Relaxed surfaces of Ga2MnAlO6 (P-1)

Miller indices refer to the conventional cell with roughly a = 6.2 Å, b = 6.1 Å, c = 5.8 Å, alpha = 86.8°, beta = 102.6°, gamma = 75.9°. A slab's termination, or an adsorbate's site, needn't be the most stable one. Unless it was free, the lattice is the bulk crystal's, which may come from another functional.

A (100) slab (4 Al, 8 Ga, 4 Mn and 24 O atoms), relaxed in r2SCAN:
40
Lattice="5.8113 0 0 0.3526 6.1069 0 0 0 24.2216" pbc="T T F"
O 0.235 0.06 7.21
O 2.697 0.056 7.205
O 0.401 3.001 7.195
O 2.865 2.999 7.237
Mn 1.724 4.583 7.312
Al 1.546 1.529 7.524
Ga 4.551 3.06 8.071
Ga 4.721 6.096 8.058
O 4.468 1.518 9.097
O 4.649 4.583 9.124
O 1.529 1.533 9.329
O 1.697 4.595 9.303
Ga 1.668 3.086 10.325
Ga 1.837 6.087 10.331
Mn 4.41 1.528 11.028
Al 4.571 4.558 11.043
O 3.348 3.088 11.072
O 3.415 5.987 11.205
O 5.976 6.098 11.208
O 5.905 3.217 11.253
O 4.639 1.611 13.013
O 1.389 1.722 13.016
O 4.71 4.492 12.969
O 1.455 4.621 13.149
Mn 0.041 0.074 13.193
Al 0.232 3.15 13.178
Ga 2.967 1.621 13.891
Ga 3.136 4.622 13.896
O 2.922 0.068 14.893
O 3.107 3.114 14.919
O 5.794 0.084 15.125
O 5.966 3.125 15.097
Ga 5.894 1.613 16.164
Ga 6.064 4.648 16.151
Al 2.905 0.073 16.697
Mn 3.079 3.125 16.91
O 1.754 1.545 17.016
O 4.216 1.542 17.012
O 1.939 4.709 16.984
O 4.403 4.708 17.027

A (100) slab with OH added as an adsorbate (4 Al, 8 Ga, 1 H, 4 Mn and 25 O atoms, net moment 1 μB), relaxed in r2SCAN with the first 26 atoms held:
42
Lattice="5.8113 0 0 0.3526 6.1069 0 0 0 24.2216" pbc="T T F"
O 0.401 3.001 5.945
O 0.235 0.06 5.96
O 2.697 0.056 5.955
O 2.865 2.999 5.987
Mn 1.724 4.583 6.062
Al 1.546 1.529 6.274
Ga 4.551 3.06 6.821
Ga 4.721 6.096 6.808
O 4.468 1.518 7.847
O 4.649 4.583 7.874
O 1.529 1.533 8.079
O 1.697 4.595 8.053
Ga 1.668 3.086 9.075
Ga 1.837 6.087 9.081
Mn 4.41 1.528 9.778
O 3.348 3.088 9.822
Al 4.571 4.558 9.793
O 5.905 3.217 10.003
O 3.415 5.987 9.955
O 5.976 6.098 9.958
O 4.71 4.492 11.719
O 4.639 1.611 11.763
O 1.389 1.722 11.766
Mn 0.041 0.074 11.943
Al 0.232 3.15 11.928
O 1.455 4.621 11.899
Ga 2.965 1.638 12.658
Ga 3.136 4.61 12.659
O 2.924 0.068 13.609
O 3.098 3.118 13.747
O 5.959 3.126 13.815
O 5.795 0.08 13.854
Ga 5.891 1.618 14.875
Ga 6.064 4.641 14.865
Al 2.91 0.081 15.404
O 4.21 1.525 15.68
O 1.768 1.559 15.664
Mn 3.079 3.121 15.718
O 1.94 4.723 15.682
O 4.385 4.696 15.689
O 3.075 3.092 17.501
H 2.58 3.856 17.824

A (100) slab with OH added as an adsorbate (4 Al, 8 Ga, 1 H, 4 Mn and 25 O atoms, net moment 1 μB), relaxed in r2SCAN with the first 26 atoms held:
42
Lattice="5.8113 0 0 0.3526 6.1069 0 0 0 24.2216" pbc="T T F"
O 0.401 3.001 5.945
O 0.235 0.06 5.96
O 2.697 0.056 5.955
O 2.865 2.999 5.987
Mn 1.724 4.583 6.062
Al 1.546 1.529 6.274
Ga 4.551 3.06 6.821
Ga 4.721 6.096 6.808
O 4.468 1.518 7.847
O 4.649 4.583 7.874
O 1.529 1.533 8.079
O 1.697 4.595 8.053
Ga 1.668 3.086 9.075
Ga 1.837 6.087 9.081
Mn 4.41 1.528 9.778
O 3.348 3.088 9.822
Al 4.571 4.558 9.793
O 5.905 3.217 10.003
O 3.415 5.987 9.955
O 5.976 6.098 9.958
O 4.71 4.492 11.719
O 4.639 1.611 11.763
O 1.389 1.722 11.766
Mn 0.041 0.074 11.943
Al 0.232 3.15 11.928
O 1.455 4.621 11.899
Ga 2.97 1.665 12.667
Ga 3.136 4.608 12.675
O 2.933 0.087 13.622
O 5.776 0.073 13.822
O 3.095 3.127 13.78
O 5.946 3.107 13.846
Ga 0.23 1.569 14.845
Ga 5.968 4.656 14.863
Al 2.877 0.047 15.414
O 1.839 1.529 15.71
O 4.333 4.724 15.708
O 1.841 4.805 15.67
O 4.462 1.215 15.836
Mn 2.948 3.3 15.843
H 4.384 1.621 16.723
O 3.324 2.964 17.378
